Relaxed structures: F-43m GaSb(111)A on P-3m1 Ge2Sb2Te5(0001)

4 cells of GaSb(111)A on 4 of Ge2Sb2Te5(0001), with [1-10] along [11-20]; the film is strained by −1.8% and −1.8% in the plane and +1.0% along its normal. The learned potential PET-MAD placed the film on the substrate, for up to three pairs of terminations. DFT then relaxed up to 6 Å on each side of the interface, with the rest of the substrate held and the rest of the film rigid, and the same atoms of each slab alone.

The interface (28 Ga, 16 Ge, 44 Sb and 40 Te atoms), relaxed in r2SCAN+rVV10:
128
Lattice="8.4865 0 0 -4.2433 7.3495 0 0 0 71.68" pbc="T T F"
Te 2.125 1.227 7.039
Te 6.368 1.227 7.039
Te 0.003 4.902 7.039
Te 4.247 4.902 7.039
Sb 0.006 0.004 8.745
Sb 4.249 0.004 8.745
Sb -2.116 3.679 8.745
Sb 2.127 3.679 8.745
Te 0.002 2.452 10.761
Te 4.245 2.452 10.761
Te -2.12 6.127 10.761
Te 2.124 6.127 10.761
Ge 2.122 1.225 12.42
Ge 6.365 1.225 12.42
Ge 0 4.9 12.42
Ge 4.243 4.9 12.42
Te 0 0 14.139
Te 4.243 0 14.139
Te -2.122 3.675 14.139
Te 2.122 3.675 14.139
Ge 0 2.45 15.858
Ge 4.243 2.45 15.858
Ge -2.122 6.125 15.858
Ge 2.122 6.125 15.858
Te 2.122 1.225 17.517
Te 6.365 1.225 17.517
Te 0 4.9 17.517
Te 4.243 4.9 17.517
Sb 0 0 19.547
Sb 4.243 0 19.547
Sb -2.122 3.675 19.547
Sb 2.122 3.675 19.547
Te 0 2.45 21.249
Te 4.243 2.45 21.249
Te -2.122 6.125 21.249
Te 2.122 6.125 21.249
Te 2.122 1.225 24.36
Te 6.365 1.225 24.36
Te 0 4.9 24.36
Te 4.243 4.9 24.36
Sb 0 0 26.062
Sb 4.243 0 26.062
Sb -2.122 3.675 26.062
Sb 2.122 3.675 26.062
Te 0 2.45 28.091
Te 4.243 2.45 28.091
Te -2.122 6.125 28.091
Te 2.122 6.125 28.091
Ge 2.122 1.225 29.751
Ge 6.365 1.225 29.751
Ge 0 4.9 29.751
Ge 4.243 4.9 29.751
Te 0 0 31.47
Te 4.243 0 31.47
Te -2.122 3.675 31.47
Te 2.122 3.675 31.47
Ge 0 2.45 33.188
Ge 4.243 2.45 33.188
Ge -2.122 6.125 33.188
Ge 2.122 6.125 33.188
Te 2.135 1.219 34.838
Te 6.383 1.219 34.87
Te 0.016 4.89 34.87
Te 4.26 4.892 34.883
Sb 0.03 7.332 36.839
Sb 2.116 3.732 36.854
Sb 6.35 3.684 36.862
Sb 4.192 7.327 36.852
Te 0.018 2.442 38.569
Te 4.253 2.444 38.566
Te -2.109 6.124 38.565
Te 2.118 6.13 38.619
Ga -0.061 2.503 41.453
Ga 4.438 2.584 41.489
Ga -2.123 5.92 41.491
Sb 6.411 0.892 41.773
Sb 0.328 5.053 41.771
Sb 3.867 5.138 41.763
Sb 2.19 1.206 41.873
Ga 6.391 1.239 44.422
Ga 0.022 4.906 44.421
Ga 4.242 4.924 44.411
Ga 2.151 1.232 44.528
Sb 0.008 0.011 45.398
Sb -2.118 3.697 45.352
Sb 2.137 3.698 45.398
Sb 0.043 7.349 45.396
Ga 0.027 0.007 48.023
Ga 4.27 0.007 48.023
Ga -2.094 3.682 48.023
Ga 2.149 3.682 48.023
Sb 0.027 2.457 48.941
Sb 4.27 2.457 48.941
Sb -2.094 6.132 48.941
Sb 2.149 6.132 48.941
Ga 0.027 2.457 51.585
Ga 4.27 2.457 51.585
Ga -2.094 6.132 51.585
Ga 2.149 6.132 51.585
Sb 2.149 1.232 52.503
Sb 6.392 1.232 52.503
Sb 0.027 4.907 52.503
Sb 4.27 4.907 52.503
Ga 2.149 1.232 55.148
Ga 6.392 1.232 55.148
Ga 0.027 4.907 55.148
Ga 4.27 4.907 55.148
Sb 0.027 0.008 56.066
Sb 4.27 0.008 56.066
Sb -2.095 3.682 56.066
Sb 2.149 3.682 56.066
Ga 0.027 0.007 58.71
Ga 4.27 0.007 58.71
Ga -2.094 3.682 58.71
Ga 2.149 3.682 58.71
Sb 0.032 2.454 59.591
Sb 4.267 2.454 59.591
Sb -2.093 6.136 59.59
Sb 2.149 6.131 59.734
Ga 0.148 2.392 62.229
Ga 4.173 2.39 62.23
Ga -2.084 6.254 62.229
Ga 2.156 6.125 62.541
Sb 6.403 1.322 63.191
Sb -0.047 4.853 63.197
Sb 4.362 4.854 63.193
Sb 2.16 1.227 63.43
Ga -2.092 3.669 64.634

The strained slab of F-43m GaSb(111)A alone (28 Ga and 28 Sb atoms), relaxed in r2SCAN+rVV10:
56
Lattice="8.4865 0 0 -4.2433 7.3495 0 0 0 36" pbc="T T F"
Sb 6.394 0.91 6.58
Ga -0.107 2.538 6.567
Ga 4.434 2.62 6.566
Sb 0.311 5.071 6.579
Sb 3.841 5.16 6.569
Ga -2.149 5.916 6.566
Sb 2.176 1.221 6.673
Ga 4.227 4.942 9.244
Ga 6.376 1.25 9.256
Ga 0.012 4.925 9.256
Ga 2.138 1.248 9.357
Sb -0.004 0.027 10.233
Sb 4.271 0.016 10.232
Sb -2.127 3.71 10.192
Sb 2.125 3.713 10.233
Ga 0.016 0.023 12.861
Ga 4.26 0.023 12.861
Ga -2.105 3.698 12.861
Ga 2.138 3.698 12.861
Sb 0.016 2.473 13.779
Sb 4.259 2.473 13.779
Sb -2.105 6.148 13.779
Sb 2.138 6.148 13.779
Ga 0.016 2.473 16.424
Ga 4.259 2.473 16.424
Ga -2.105 6.148 16.424
Ga 2.138 6.148 16.424
Sb 2.138 1.248 17.342
Sb 6.381 1.248 17.342
Sb 0.016 4.923 17.342
Sb 4.259 4.923 17.342
Ga 2.138 1.248 19.986
Ga 6.381 1.248 19.986
Ga 0.016 4.923 19.986
Ga 4.26 4.923 19.986
Sb 0.016 0.023 20.904
Sb 4.259 0.023 20.904
Sb -2.105 3.698 20.904
Sb 2.138 3.698 20.904
Ga 0.016 0.023 23.548
Ga 4.26 0.023 23.548
Ga -2.105 3.698 23.548
Ga 2.138 3.698 23.548
Sb 0.021 2.47 24.429
Sb 4.256 2.469 24.429
Sb -2.104 6.152 24.429
Sb 2.139 6.147 24.572
Ga 0.137 2.407 27.068
Ga 4.162 2.405 27.068
Ga -2.095 6.27 27.067
Ga 2.145 6.14 27.379
Sb 6.392 1.338 28.03
Sb -0.058 4.869 28.035
Sb 4.351 4.87 28.031
Sb 2.149 1.243 28.268
Ga -2.103 3.685 29.472

The interface (28 Ga, 16 Ge, 44 Sb and 40 Te atoms), relaxed in r2SCAN+rVV10:
128
Lattice="8.4865 0 0 -4.2433 7.3495 0 0 0 71.68" pbc="T T F"
Te 2.125 1.227 7.185
Te 6.368 1.227 7.185
Te 0.003 4.902 7.185
Te 4.247 4.902 7.185
Sb 0.006 0.004 8.891
Sb 4.249 0.004 8.891
Sb -2.116 3.679 8.891
Sb 2.127 3.679 8.891
Te 0.002 2.452 10.907
Te 4.245 2.452 10.907
Te -2.12 6.127 10.907
Te 2.124 6.127 10.907
Ge 2.122 1.225 12.566
Ge 6.365 1.225 12.566
Ge 0 4.9 12.566
Ge 4.243 4.9 12.566
Te 0 0 14.285
Te 4.243 0 14.285
Te -2.122 3.675 14.285
Te 2.122 3.675 14.285
Ge 0 2.45 16.004
Ge 4.243 2.45 16.004
Ge -2.122 6.125 16.004
Ge 2.122 6.125 16.004
Te 2.122 1.225 17.663
Te 6.365 1.225 17.663
Te 0 4.9 17.663
Te 4.243 4.9 17.663
Sb 0 0 19.692
Sb 4.243 0 19.692
Sb -2.122 3.675 19.692
Sb 2.122 3.675 19.692
Te 0 2.45 21.395
Te 4.243 2.45 21.395
Te -2.122 6.125 21.395
Te 2.122 6.125 21.395
Te 2.122 1.225 24.506
Te 6.365 1.225 24.506
Te 0 4.9 24.506
Te 4.243 4.9 24.506
Sb 0 0 26.208
Sb 4.243 0 26.208
Sb -2.122 3.675 26.208
Sb 2.122 3.675 26.208
Te 0 2.45 28.237
Te 4.243 2.45 28.237
Te -2.122 6.125 28.237
Te 2.122 6.125 28.237
Ge 2.122 1.225 29.897
Ge 6.365 1.225 29.897
Ge 0 4.9 29.897
Ge 4.243 4.9 29.897
Te 0 0 31.616
Te 4.243 0 31.616
Te -2.122 3.675 31.616
Te 2.122 3.675 31.616
Ge 0 2.45 33.334
Ge 4.243 2.45 33.334
Ge -2.122 6.125 33.334
Ge 2.122 6.125 33.334
Te 0.043 4.878 34.909
Te 4.242 4.881 34.933
Te 2.13 1.194 35.014
Te 6.359 1.162 35.153
Sb 2.109 3.822 36.898
Sb 8.392 0.116 37.021
Sb 4.255 0.114 37.099
Sb -2.108 4.013 37.255
Te -0.054 2.526 38.616
Te 4.348 2.545 38.655
Te 2.127 6.155 38.817
Te 2.135 0.167 39.459
Sb -2.049 4.841 40.103
Ga 6.441 0.865 41.207
Ga 2.237 0.819 42.15
Ga -0.121 4.565 42.104
Ga 4.583 4.587 42.163
Sb 2.236 3.4 42.578
Sb 0.249 7.046 42.804
Sb 4.195 7.096 42.814
Sb 6.488 2.991 43.02
Ga 2.245 3.341 45.34
Ga 0.138 7.003 45.455
Ga 4.355 7.008 45.46
Ga 6.491 3.321 45.592
Sb 0.126 2.103 46.381
Sb 4.369 2.103 46.381
Sb -1.996 5.778 46.381
Sb 2.247 5.778 46.381
Ga 0.126 2.103 49.025
Ga 4.369 2.103 49.025
Ga -1.996 5.778 49.025
Ga 2.247 5.778 49.025
Sb 2.247 0.878 49.943
Sb 6.49 0.878 49.943
Sb 0.126 4.553 49.943
Sb 4.369 4.553 49.943
Ga 2.247 0.878 52.588
Ga 6.491 0.878 52.588
Ga 0.126 4.553 52.588
Ga 4.369 4.553 52.588
Sb 2.247 3.328 53.506
Sb 6.491 3.328 53.506
Sb 0.126 7.003 53.506
Sb 4.369 7.003 53.506
Ga 2.247 3.328 56.15
Ga 6.491 3.328 56.15
Ga 0.126 7.003 56.15
Ga 4.369 7.003 56.15
Sb 0.126 2.103 57.068
Sb 4.369 2.103 57.068
Sb -1.996 5.778 57.068
Sb 2.247 5.778 57.068
Ga 0.134 2.103 59.703
Ga 4.376 2.107 59.72
Ga -1.998 5.772 59.721
Ga 2.262 5.774 59.721
Sb 4.376 4.547 60.629
Sb 2.259 0.872 60.653
Sb 6.494 0.874 60.653
Sb 0.134 4.557 60.653
Ga 1.768 1.149 63.254
Ga 6.985 1.147 63.254
Ga 0.136 3.989 63.251
Ga 4.375 4.549 63.265
Sb 2.329 3.362 64.503
Sb 6.427 3.362 64.498
Sb 4.377 6.91 64.509

The strained slab of F-43m GaSb(111)A alone (28 Ga and 28 Sb atoms), relaxed in r2SCAN+rVV10:
56
Lattice="8.4865 0 0 -4.2433 7.3495 0 0 0 38.4" pbc="T T F"
Sb 6.494 3.334 6.857
Ga 6.488 1.275 8.746
Ga -0.213 4.37 8.747
Ga 4.73 4.354 8.753
Ga 2.253 0.885 9.438
Sb 2.251 3.461 9.584
Sb 0.245 6.943 9.581
Sb 4.265 6.947 9.584
Sb 6.505 3.328 10.375
Ga 2.268 3.356 12.347
Ga 0.177 6.983 12.349
Ga 4.364 6.986 12.347
Ga 6.513 3.326 12.86
Sb 0.149 2.1 13.391
Sb 4.393 2.1 13.391
Sb -1.972 5.775 13.391
Sb 2.271 5.775 13.391
Ga 0.149 2.1 16.035
Ga 4.393 2.1 16.035
Ga -1.972 5.774 16.035
Ga 2.271 5.774 16.035
Sb 2.271 0.875 16.953
Sb 6.514 0.875 16.953
Sb 0.149 4.55 16.953
Sb 4.393 4.55 16.953
Ga 2.271 0.875 19.598
Ga 6.514 0.875 19.598
Ga 0.149 4.55 19.598
Ga 4.393 4.55 19.598
Sb 2.271 3.325 20.515
Sb 6.514 3.325 20.515
Sb 0.149 7 20.515
Sb 4.393 7 20.515
Ga 2.271 3.325 23.16
Ga 6.514 3.325 23.16
Ga 0.149 6.999 23.16
Ga 4.393 6.999 23.16
Sb 0.149 2.1 24.078
Sb 4.393 2.1 24.078
Sb -1.972 5.775 24.078
Sb 2.271 5.775 24.078
Ga 0.158 2.099 26.713
Ga 4.399 2.103 26.73
Ga -1.974 5.768 26.731
Ga 2.286 5.77 26.73
Sb 4.399 4.543 27.639
Sb 2.283 0.868 27.663
Sb 6.518 0.871 27.663
Sb 0.157 4.554 27.663
Ga 1.791 1.145 30.264
Ga 7.009 1.143 30.264
Ga 0.16 3.986 30.26
Ga 4.399 4.545 30.275
Sb 2.353 3.359 31.513
Sb 6.451 3.359 31.508
Sb 4.401 6.907 31.519
